Relaxed structures from a DFT study of an O dangling bond (backed by three Hf) near the interface of amorphous HfO2 on monolayer WS2

They can include metastable forms and reference structures, such as a clean host or a free molecule. Learned potentials proposed many of the starting structures, and made any amorphous part.

A periodic cell (H15Hf92O192S64W32, net moment 1 μB), relaxed in HSE06+D3(BJ):
395
Lattice="12.6809 10.9819 0 -12.6808 10.9819 0 0 0 19.6542" pbc="T T T"
S 1.301 1.365 1.538
S -3.448 4.099 1.528
S -0.276 4.101 1.53
S -1.865 6.845 1.502
S -5.053 6.857 1.513
S 1.307 6.853 1.521
S 7.629 6.857 1.515
S -9.788 9.615 1.529
S -6.638 9.612 1.546
S -3.457 9.622 1.535
S -0.27 9.613 1.502
S 2.893 9.615 1.529
S 6.043 9.611 1.546
S 9.224 9.621 1.537
S -5.053 12.35 1.522
S 1.301 12.348 1.538
S 7.627 12.348 1.522
S -8.224 12.352 1.54
S -1.864 12.356 1.548
S 4.456 12.351 1.54
S 10.817 12.354 1.548
S -6.638 15.09 1.528
S -3.448 15.081 1.527
S -0.277 15.084 1.531
S 6.041 15.09 1.527
S -1.866 17.826 1.505
S 1.307 17.835 1.522
S -0.271 20.594 1.504
S 2.878 4.105 1.554
S 4.45 6.87 1.551
S 2.877 15.087 1.554
S 4.45 17.852 1.551
W -1.854 8.681 3.043
W -1.854 19.663 3.046
W -0.28 0.441 3.083
W -1.865 3.205 3.091
W 1.296 3.19 3.101
W -6.63 5.944 3.075
W -3.463 5.943 3.057
W -0.281 5.94 3.067
W 2.881 5.941 3.092
W 6.05 5.944 3.076
W -8.215 8.694 3.094
W -5.053 8.682 3.069
W 1.304 8.685 3.063
W 4.465 8.694 3.094
W 7.629 8.682 3.07
W -9.804 11.436 3.095
W -6.634 11.438 3.088
W -3.468 11.443 3.077
W -0.28 11.423 3.082
W 2.877 11.436 3.095
W 6.046 11.437 3.088
W 9.213 11.443 3.078
W -8.213 14.178 3.093
W -5.045 14.183 3.07
W -1.867 14.19 3.092
W 1.296 14.172 3.102
W 4.467 14.178 3.093
W 7.634 14.181 3.069
W -3.462 16.922 3.059
W -0.28 16.922 3.069
W 2.881 16.923 3.092
W 1.304 19.667 3.065
S 1.283 1.353 4.64
S -3.464 4.124 4.623
S -0.284 4.13 4.637
S 2.89 4.114 4.649
S -5.04 6.858 4.616
S -1.881 6.856 4.595
S 1.297 6.861 4.627
S 4.474 6.857 4.637
S 7.641 6.856 4.618
S -9.807 9.597 4.637
S -6.621 9.603 4.642
S -3.448 9.578 4.58
S -0.278 9.579 4.6
S 2.873 9.597 4.637
S 6.059 9.602 4.643
S 9.233 9.578 4.582
S -8.215 12.349 4.646
S -1.884 12.344 4.629
S 1.283 12.334 4.641
S 4.465 12.349 4.646
S 10.797 12.344 4.63
S -5.05 12.36 4.632
S 7.63 12.359 4.631
S -6.62 15.101 4.628
S -3.464 15.105 4.63
S -0.285 15.112 4.638
S 2.889 15.096 4.65
S 6.06 15.101 4.627
S -1.881 17.837 4.597
S 1.298 17.843 4.629
S 4.474 17.839 4.636
S -0.278 20.561 4.603
H -3.647 10.101 6.691
H 9.029 10.107 6.697
H -1.418 7.436 6.966
H -1.428 18.411 6.971
H -3.676 3.407 7.161
O -10.215 13.013 7.238
O 2.48 13.019 7.241
O -0.779 10.646 7.27
O 11.877 10.656 7.281
O -0.623 13.553 7.342
O -0.639 2.572 7.353
H 6.285 5.445 7.448
O -0.551 7.516 7.372
O -3.526 10.773 7.365
O 9.135 10.782 7.37
O -0.56 18.495 7.375
Hf -1.941 12.164 7.547
H 6.289 16.419 7.464
O 1.579 4.768 7.63
O -5.965 6.301 7.575
O 6.699 6.311 7.571
Hf 10.709 12.176 7.565
O 1.586 15.752 7.635
O 3.614 6.632 7.656
O 3.624 17.606 7.661
O -8.391 9.799 7.839
O 4.295 9.802 7.842
O -7.382 14.88 7.809
O 5.318 14.872 7.818
O 8.934 13.798 7.923
O -10.793 9.776 7.973
O 1.897 9.78 7.981
O -3.741 13.663 8.101
Hf 3.574 4.747 8.304
Hf -9.612 11.501 8.331
Hf 3.084 11.507 8.336
O -7.536 12.081 8.276
O 5.159 12.08 8.277
Hf 3.586 15.719 8.306
Hf 1.029 2.86 8.351
O -1.69 5.007 8.355
Hf -0.034 9.281 8.427
Hf 1.038 13.843 8.352
O -1.691 15.976 8.359
Hf -0.048 20.267 8.422
O -5.134 8.99 8.502
O 7.548 8.982 8.508
Hf 0.086 5.825 8.583
Hf -9.447 8.228 8.649
Hf 0.085 16.803 8.583
Hf 3.239 8.233 8.653
Hf -6.139 13.589 8.684
Hf 6.575 13.581 8.682
Hf -6.72 10.223 8.858
Hf 5.964 10.219 8.867
O 1.276 7.523 9.079
O 1.274 18.501 9.075
O 1.044 1.123 9.318
Hf 7.187 7.049 9.279
Hf -5.49 7.058 9.28
O -5.197 11.678 9.256
O 7.485 11.661 9.271
O 1.044 12.105 9.317
O -1.988 8.841 9.423
Hf -3.587 10.057 9.418
Hf 9.087 10.057 9.427
O -1.99 19.824 9.426
O -3.591 6.43 9.455
O -2.216 11.695 9.451
O 10.451 11.701 9.461
O -3.591 17.414 9.454
O 2.95 3.22 9.602
Hf -3.081 4.406 9.626
O -7.396 8.09 9.589
O 5.282 8.087 9.593
O 2.955 14.196 9.605
O -5.219 15.377 9.58
Hf -3.085 15.388 9.629
O 7.476 15.364 9.586
O 0.549 4.261 9.903
O 0.55 15.241 9.903
O 3.702 5.549 10.193
O 3.708 16.523 10.193
O -9.523 11.16 10.336
O 3.159 11.162 10.341
O 0.437 9.707 10.378
O 0.436 20.69 10.374
O -0.494 6.548 10.467
O 5.943 13.524 10.548
O -0.495 17.527 10.466
O -1.586 3.195 10.605
O -6.749 13.528 10.551
O -1.585 14.177 10.611
O 3.047 8.288 10.776
O -6.894 10.572 10.79
O 5.781 10.568 10.799
O 3.047 19.268 10.769
O -4.237 8.541 10.87
O 8.443 8.541 10.877
Hf -2.473 7.35 10.957
O -4.14 13.631 11.047
Hf -2.475 18.332 10.958
O -6.199 6.22 11.097
O 6.481 6.224 11.105
O 8.544 13.626 11.051
Hf 0.872 7.943 11.199
Hf -11.514 11.509 11.209
Hf 1.167 11.51 11.209
Hf 0.87 18.925 11.194
Hf 4.607 6.981 11.319
O -3.817 10.93 11.323
O 8.867 10.927 11.335
Hf -2.382 12.548 11.337
Hf 10.297 12.551 11.345
Hf 4.609 17.962 11.313
O -2.428 5.343 11.395
Hf -5.587 12.055 11.449
O -2.429 16.325 11.395
Hf 2.953 3.992 11.477
Hf 7.094 12.049 11.451
Hf 2.957 14.971 11.48
Hf -5.839 15.148 11.582
Hf 6.846 15.142 11.582
Hf -0.488 4.673 11.65
Hf -0.488 15.654 11.65
Hf -8.643 10.199 11.875
Hf 4.035 10.199 11.882
O 1.513 5.414 11.984
O 1.515 16.392 11.984
O 1.799 2.302 12.116
O -1.047 8.261 12.143
O 1.8 13.283 12.119
O -1.046 19.241 12.143
O -0.64 0.77 12.216
O -0.643 11.753 12.212
O 4.89 4.25 12.315
O 4.894 15.225 12.317
O -7.463 8.603 12.506
O 5.214 8.603 12.512
O -10.603 10.243 12.505
O 2.073 10.244 12.509
Hf -4.412 9.303 12.781
Hf 8.271 9.303 12.787
O -3.399 7.404 13.012
O -3.399 18.385 13.015
O 1.523 18.864 13.045
O -4.488 4.687 13.063
O 1.523 7.883 13.05
O -8.121 11.624 13.055
O 4.556 11.624 13.064
O -5.816 13.421 13.064
O 6.866 13.418 13.069
O -4.491 15.672 13.062
O 3.769 6.543 13.166
O -5.542 10.88 13.196
O 7.136 10.876 13.201
O 3.771 17.525 13.159
O -2.868 12.686 13.316
O 9.816 12.685 13.324
O -0.364 3.591 13.386
O -0.363 14.572 13.387
O -2.721 9.838 13.54
O 9.964 9.836 13.545
O 2.794 4.03 13.703
O -0.479 6.162 13.681
O 2.797 15.011 13.705
O -0.478 17.142 13.676
Hf 1.794 6.075 14.007
Hf 1.797 17.056 14.003
Hf -1.618 7.954 14.074
Hf -1.616 18.934 14.075
Hf 1.335 2.604 14.161
O -6.645 5.967 14.222
O 6.035 5.967 14.224
Hf -1.492 11.354 14.154
Hf 11.192 11.351 14.157
Hf 1.337 13.586 14.162
Hf -4.131 14.015 14.303
Hf 8.55 14.013 14.307
Hf -4.611 6.298 14.424
Hf -7.647 7.753 14.352
Hf 5.034 7.754 14.357
O -5.486 8.325 14.411
O 7.194 8.324 14.415
Hf 1.616 9.453 14.403
Hf -4.612 17.281 14.426
Hf 1.619 20.433 14.399
Hf 4.649 4.486 14.468
Hf -6.769 11.891 14.463
Hf 5.912 11.889 14.466
Hf 4.653 15.464 14.468
O -0.418 9.598 14.55
O -0.415 20.577 14.553
O -10.964 11.526 14.687
O 1.718 11.526 14.691
O -9.109 9.105 14.856
O 3.569 9.103 14.861
Hf -1.1 4.793 15.197
O -2.664 6.195 15.158
O -7.877 13.499 15.159
O 4.805 13.498 15.163
Hf -1.098 15.775 15.193
O -2.665 17.174 15.158
O 0.955 4.563 15.342
O 0.957 15.546 15.341
O -0.225 1.768 15.365
O 1.363 7.539 15.394
O -0.226 12.75 15.364
O 1.369 18.521 15.39
O -2.479 3.287 15.476
O -4.846 4.549 15.54
O 3.446 5.837 15.498
O -2.478 14.268 15.471
O -4.847 15.53 15.539
O 3.451 16.821 15.493
O -5.143 12.787 15.556
O 7.539 12.786 15.561
O -6.959 10.313 15.681
O 5.72 10.31 15.685
O -2.48 11.531 15.829
O 10.202 11.529 15.832
O -2.708 8.718 15.899
O 9.973 8.716 15.902
O 2.28 2.596 16.126
O 2.279 13.579 16.128
O -7.428 7.818 16.382
O 5.251 7.816 16.387
O -0.677 6.528 16.466
O -4.817 6.957 16.505
O 7.863 6.956 16.507
O -0.675 17.516 16.455
Hf -5.605 8.916 16.602
Hf 7.074 8.915 16.607
O -7.379 15.505 16.62
O 5.303 15.506 16.621
O -11.017 9.675 16.657
O 1.661 9.676 16.662
Hf -11.38 11.708 16.732
Hf 1.3 11.71 16.734
Hf -8.776 9.512 16.865
Hf 3.902 9.512 16.869
Hf -1.44 2.093 17.055
Hf -2.484 7.126 17.138
Hf -1.441 13.077 17.052
Hf -8.432 13.444 17.119
Hf 4.249 13.444 17.122
Hf -2.482 18.106 17.138
O -0.832 4.078 17.178
O -4.587 10.529 17.183
O 8.094 10.527 17.187
O -0.833 15.064 17.175
Hf 1.243 3.986 17.311
Hf 0.848 7.725 17.268
O -9.326 11.521 17.319
O 3.354 11.521 17.322
Hf 1.243 14.969 17.31
Hf 0.85 18.709 17.263
Hf -5.463 5.086 17.354
Hf -2.402 10.192 17.369
Hf 10.28 10.19 17.371
O -0.596 11.12 17.43
O 12.087 11.118 17.431
Hf -5.463 16.067 17.354
Hf 3.817 5.989 17.47
Hf -4.918 12.548 17.523
Hf 7.763 12.547 17.527
Hf 3.818 16.972 17.466
O 3.074 7.916 17.825
O 3.077 18.899 17.821
O 1.655 5.921 17.874
O -6.863 12.559 17.939
O 5.818 12.559 17.942
O 1.654 16.905 17.871
O 0.571 2.216 18.029
O -1.039 8.467 17.954
O 0.568 13.201 18.029
O -1.037 19.445 17.955
O 3.266 3.998 18.066
O 3.266 14.983 18.066
O -7.022 9.466 18.158
O 5.656 9.468 18.162
O -2.924 12.269 18.206
O 9.758 12.268 18.209
O -4.848 14.428 18.16
O 7.832 14.429 18.162
O -3.497 5.67 18.25
O -3.668 8.53 18.289
O 9.015 8.528 18.291
O -3.496 16.65 18.25
O -7 6.094 18.543
O 5.68 6.088 18.545
H -6.842 10.344 18.516
H 5.837 10.347 18.517
H -3.126 4.883 18.654
H -3.127 15.864 18.656
H -6.84 6.869 19.085
H 5.843 6.858 19.095
H -3.765 8.411 19.235
H 8.92 8.405 19.236

A periodic cell (H15Hf92O192S64W32, charge -1), relaxed in HSE06+D3(BJ):
395
Lattice="12.6809 10.9819 0 -12.6808 10.9819 0 0 0 19.6542" pbc="T T T"
S 1.311 1.433 1.542
S -3.44 4.165 1.537
S -0.268 4.167 1.539
S -5.043 6.924 1.522
S -1.858 6.911 1.515
S 1.313 6.919 1.531
S 7.633 6.919 1.514
S -9.776 9.682 1.531
S -3.447 9.688 1.543
S -0.266 9.679 1.514
S 2.896 9.679 1.534
S 6.047 9.677 1.545
S 9.23 9.688 1.532
S -8.215 12.418 1.547
S -5.045 12.415 1.53
S 1.305 12.411 1.542
S 4.462 12.416 1.542
S 7.634 12.415 1.525
S 10.825 12.422 1.549
S -3.442 15.144 1.529
S -0.27 15.146 1.532
S -6.632 15.155 1.535
S 6.052 15.155 1.533
S -1.858 17.888 1.501
S 1.317 17.899 1.519
S -0.261 20.661 1.5
S 2.886 4.172 1.562
S 4.457 6.934 1.556
S -6.625 9.68 1.554
S -1.858 12.42 1.551
S 2.886 15.152 1.554
S 4.463 17.918 1.553
W -1.845 19.726 3.039
W -0.272 0.505 3.083
W -1.857 3.269 3.098
W 1.304 3.255 3.109
W -6.621 6.009 3.081
W -3.455 6.008 3.067
W -0.273 6.005 3.078
W 2.888 6.008 3.1
W 6.057 6.009 3.08
W -1.846 8.748 3.057
W 7.636 8.746 3.066
W -8.205 8.76 3.098
W -5.041 8.75 3.079
W 1.309 8.752 3.074
W 4.472 8.759 3.097
W -9.795 11.501 3.1
W -6.625 11.505 3.097
W -3.458 11.511 3.085
W -0.278 11.492 3.091
W 2.883 11.502 3.099
W 6.053 11.502 3.09
W 9.221 11.507 3.076
W -8.205 14.244 3.101
W -5.037 14.249 3.076
W 1.303 14.237 3.103
W 4.475 14.243 3.095
W 7.641 14.245 3.075
W -1.862 14.253 3.094
W -3.455 16.986 3.056
W -0.272 16.986 3.066
W 2.89 16.988 3.091
W 1.313 19.731 3.062
S 1.29 1.415 4.645
S -3.457 4.186 4.631
S -0.277 4.192 4.646
S -5.033 6.924 4.625
S -1.874 6.921 4.605
S 1.305 6.927 4.637
S 4.483 6.924 4.643
S 7.651 6.923 4.617
S -3.437 9.649 4.594
S 9.242 9.639 4.575
S -9.8 9.661 4.639
S -6.613 9.669 4.649
S -0.271 9.651 4.617
S 2.882 9.664 4.641
S 6.069 9.666 4.642
S -5.041 12.428 4.639
S -1.879 12.416 4.641
S 1.288 12.402 4.644
S 4.472 12.414 4.648
S 7.638 12.42 4.634
S 10.804 12.403 4.632
S -6.612 15.168 4.635
S -3.455 15.175 4.631
S -0.279 15.176 4.639
S 2.897 15.161 4.649
S 6.066 15.165 4.632
S -1.873 17.902 4.592
S 1.306 17.907 4.625
S 4.481 17.904 4.64
S -0.27 20.623 4.598
S 2.898 4.179 4.657
S -8.208 12.414 4.654
H 9.044 10.122 6.683
H -3.521 10.168 6.734
H -1.407 7.445 6.958
H -1.378 18.449 6.963
H -3.66 3.413 7.15
O -10.179 13.049 7.245
O 2.465 13.016 7.218
O -0.632 2.589 7.345
O -0.972 10.728 7.324
O 11.887 10.681 7.265
O -0.503 18.543 7.348
O -0.544 7.556 7.365
O 9.144 10.793 7.362
O -3.633 10.857 7.393
O -0.667 13.551 7.364
H -6.383 16.402 7.461
H 6.294 16.411 7.471
O 1.602 4.781 7.646
O -5.964 6.295 7.572
O 6.702 6.298 7.559
Hf 10.715 12.193 7.569
O 1.601 15.755 7.61
O 3.627 6.605 7.685
Hf -2.166 12.359 7.67
O 3.616 17.627 7.668
O -8.371 9.828 7.848
O 4.272 9.801 7.833
O -7.304 14.868 7.846
O 5.315 14.875 7.811
O 1.857 9.798 7.943
O 8.955 13.801 7.911
O -10.765 9.826 7.992
O -3.725 13.773 8.156
Hf 1.033 2.878 8.35
Hf 3.627 4.704 8.317
Hf 3.059 11.509 8.324
O -7.463 12.096 8.277
O 5.151 12.074 8.262
Hf 1.011 13.849 8.316
Hf 3.586 15.73 8.303
O -1.633 16.051 8.278
O -1.683 5.043 8.354
Hf -0.115 9.382 8.367
Hf -9.542 11.557 8.351
Hf -0.018 20.308 8.417
O -5.125 8.982 8.518
O 7.544 8.979 8.494
Hf 0.108 5.854 8.588
Hf 3.211 8.23 8.63
Hf 0.126 16.84 8.559
Hf -9.432 8.261 8.654
Hf -5.95 13.615 8.689
Hf 6.563 13.569 8.672
Hf -6.696 10.243 8.87
Hf 5.953 10.205 8.853
O 1.276 7.537 9.088
O 1.288 18.542 9.08
O 1.033 1.145 9.322
Hf 7.201 7.027 9.27
Hf -5.494 7.065 9.275
O -5.18 11.643 9.334
O 7.477 11.654 9.258
O 1.055 12.126 9.301
O -2.003 8.819 9.426
Hf 9.091 10.043 9.408
O -3.568 17.428 9.373
O -1.979 19.828 9.402
O -3.602 6.426 9.464
Hf -3.588 10.062 9.457
O -2.223 11.67 9.53
O 10.451 11.698 9.457
Hf -3.069 15.357 9.453
O 2.962 3.193 9.614
Hf -3.07 4.413 9.614
O -7.398 8.084 9.589
O 5.284 8.086 9.573
O 2.959 14.209 9.592
O 7.481 15.343 9.578
O -5.198 15.425 9.613
O 0.534 4.266 9.884
O 0.552 15.246 9.873
O 3.741 5.506 10.209
O 3.691 16.537 10.192
O 0.391 9.761 10.337
O 3.145 11.171 10.332
O -9.523 11.182 10.354
O -0.481 17.529 10.45
O 0.429 20.705 10.38
O -0.473 6.554 10.489
O -6.689 13.54 10.545
O 5.938 13.513 10.538
O -1.604 14.165 10.535
O -1.589 3.19 10.601
O 3.048 8.302 10.75
O -6.918 10.562 10.806
O 5.764 10.566 10.784
O 3.052 19.287 10.776
O -4.239 8.537 10.888
O 8.448 8.519 10.856
Hf -2.476 18.301 10.917
Hf -2.471 7.346 10.957
O -6.206 6.208 11.088
O 6.49 6.234 11.119
O -4.167 13.621 11.134
O 8.538 13.61 11.053
Hf 0.854 8.014 11.164
Hf -11.515 11.517 11.204
Hf 1.144 11.526 11.19
Hf 0.863 18.937 11.193
Hf 4.615 6.99 11.287
O 8.864 10.909 11.32
Hf 10.294 12.546 11.337
O -2.438 16.311 11.339
Hf 4.608 17.966 11.309
O -2.42 5.34 11.386
O -3.82 10.921 11.378
Hf 7.095 12.036 11.433
Hf -2.412 12.575 11.363
Hf 3.001 3.958 11.499
Hf -5.606 12.045 11.477
Hf 2.941 14.98 11.465
Hf -0.474 4.67 11.645
Hf -5.8 15.145 11.594
Hf 6.842 15.131 11.568
Hf -0.516 15.643 11.599
Hf -8.653 10.197 11.889
Hf 4.017 10.193 11.861
O 1.535 5.332 11.998
O 1.491 16.39 11.977
O 1.811 2.289 12.132
O -1.057 8.28 12.146
O 1.785 13.293 12.101
O -1.059 19.229 12.126
O -0.645 0.773 12.219
O -0.647 11.774 12.233
O -7.758 15.192 12.346
O 4.884 15.21 12.305
O -7.475 8.594 12.52
O 5.205 8.602 12.502
O -10.617 10.244 12.512
O 2.033 10.214 12.466
Hf -4.409 9.299 12.797
Hf 8.268 9.285 12.765
O -3.402 7.392 13.019
O 1.518 7.856 13.015
O -3.408 18.372 13.009
O 1.52 18.862 13.044
O -4.496 4.676 13.056
O 3.773 6.528 13.133
O -8.124 11.62 13.076
O 4.521 11.605 13.066
O -5.829 13.406 13.12
O 6.857 13.401 13.058
O -4.467 15.662 13.095
O 3.76 17.508 13.149
O -5.559 10.855 13.225
O 7.12 10.856 13.177
O 9.802 12.672 13.318
O -0.37 3.573 13.385
O -2.867 12.675 13.359
O -0.387 14.582 13.364
O 9.949 9.832 13.54
O -0.486 6.142 13.648
O -2.72 9.82 13.569
O 2.822 3.999 13.726
O 2.78 15.006 13.694
O -0.482 17.156 13.704
Hf 1.813 6.057 13.981
Hf 1.776 17.049 13.992
Hf -1.616 7.935 14.077
Hf 1.312 13.584 14.139
Hf -1.628 18.931 14.056
Hf 1.338 2.594 14.163
O -6.652 5.952 14.212
O 6.04 5.955 14.23
Hf -1.49 11.336 14.159
Hf 11.181 11.346 14.151
Hf 5.023 7.731 14.334
Hf -4.136 13.998 14.327
Hf 8.541 14.002 14.297
Hf -4.619 6.288 14.421
Hf -7.664 7.73 14.355
O -5.498 8.31 14.422
O 7.189 8.317 14.406
Hf 1.613 9.432 14.371
Hf 5.902 11.881 14.441
Hf 4.638 15.455 14.447
Hf -4.611 17.274 14.435
Hf 1.611 20.429 14.402
Hf 4.673 4.454 14.476
Hf -6.77 11.882 14.485
O -0.423 20.575 14.537
O -0.416 9.572 14.563
O -10.961 11.519 14.7
O 1.696 11.513 14.658
O 3.569 9.101 14.833
O -9.115 9.095 14.862
O 4.804 13.494 15.145
Hf -1.099 4.78 15.167
O -2.674 6.172 15.153
O -7.879 13.48 15.195
Hf -1.107 15.772 15.201
O -2.664 17.18 15.17
O 0.958 4.556 15.328
O 0.946 15.532 15.331
O -0.228 1.759 15.365
O 1.386 7.525 15.366
O -0.234 12.746 15.36
O 1.354 18.514 15.391
O -2.484 3.276 15.463
O -4.854 4.536 15.535
O 3.468 5.836 15.479
O 7.532 12.77 15.549
O -2.484 14.265 15.497
O 3.446 16.819 15.482
O -5.145 12.773 15.595
O -4.849 15.527 15.561
O -6.97 10.303 15.712
O 5.716 10.316 15.678
O -2.479 11.513 15.84
O 10.197 11.525 15.832
O -2.723 8.702 15.911
O 9.98 8.716 15.906
O 2.274 2.587 16.138
O 2.275 13.566 16.104
O -0.676 6.548 16.405
O -7.437 7.799 16.385
O 5.244 7.815 16.365
O -4.823 6.943 16.509
O 7.859 6.962 16.519
O -0.672 17.479 16.499
Hf -5.613 8.902 16.603
Hf 7.062 8.914 16.581
O 1.664 9.665 16.636
O -7.378 15.497 16.64
O 5.297 15.498 16.612
O -11.021 9.669 16.662
Hf -11.387 11.703 16.739
Hf 1.296 11.697 16.708
Hf 3.898 9.504 16.844
Hf -8.781 9.504 16.871
Hf -1.448 2.094 17.046
Hf -2.48 7.108 17.131
Hf -1.442 13.061 17.056
Hf -8.438 13.433 17.145
Hf 4.246 13.431 17.103
Hf -2.473 18.107 17.145
O -0.841 4.089 17.16
Hf 0.851 7.722 17.237
O -4.594 10.508 17.212
O 8.089 10.51 17.196
O -0.828 15.041 17.182
Hf 1.235 3.984 17.301
Hf -5.471 5.073 17.349
O -9.334 11.512 17.34
O 3.35 11.511 17.299
Hf 1.244 14.951 17.299
Hf 0.855 18.693 17.267
Hf -2.402 10.175 17.376
Hf 10.282 10.185 17.373
O -0.592 11.102 17.427
O 12.082 11.12 17.436
Hf -5.463 16.065 17.369
Hf 3.815 5.984 17.456
Hf 7.756 12.534 17.514
Hf 3.817 16.959 17.456
Hf -4.925 12.535 17.556
O 3.073 7.911 17.809
O 3.071 18.887 17.823
O 1.645 5.921 17.855
O -1.027 8.442 17.95
O 5.812 12.551 17.934
O 1.666 16.884 17.868
O -1.017 19.449 17.949
O 0.553 2.223 18.029
O -6.871 12.555 17.973
O 0.581 13.179 18.02
O 3.255 4.001 18.07
O 5.648 9.447 18.149
O 3.267 14.96 18.055
O -3.498 5.655 18.247
O -7.028 9.423 18.175
O -2.922 12.255 18.218
O 9.751 12.268 18.203
O -4.854 14.423 18.179
O 7.826 14.416 18.155
O -3.643 8.508 18.309
O 9.056 8.528 18.319
O -3.49 16.646 18.252
O -7.007 6.081 18.546
O 5.67 6.11 18.543
H 5.833 10.319 18.518
H -3.131 4.863 18.645
H -6.837 10.287 18.557
H -3.116 15.858 18.65
H 5.826 6.91 19.049
H -6.848 6.875 19.061
H -3.73 8.36 19.251
H 8.973 8.396 19.263
